Relaxed crystal structures

Rb2AgCuF6 (P4/mbm), relaxed in r2SCAN:
{"group": "P4/mbm", "cell": {"a": 6.006, "c": 8.585}, "sites": [["Rb", "4e", 0, 0, 0.2397], ["Cu", "2d", 0, 0.5, 0], ["Ag", "2c", 0, 0.5, 0.5], ["F", "4f", 0, 0.5, 0.2188], ["F", "4g", 0.2235, 0.7235, 0], ["F", "4h", 0.2503, 0.7503, 0.5]]}

Rb2AgCuF6 (I4/mmm), no spin, relaxed in r2SCAN:
{"group": "I4/mmm", "cell": {"a": 5.938, "c": 8.542}, "sites": [["Rb", "4d", 0, 0.5, 0.25], ["Ag", "2a", 0, 0, 0], ["Cu", "2b", 0, 0, 0.5], ["F", "4e", 0, 0, 0.2512], ["F", "8h", 0.2737, 0.2737, 0]]}
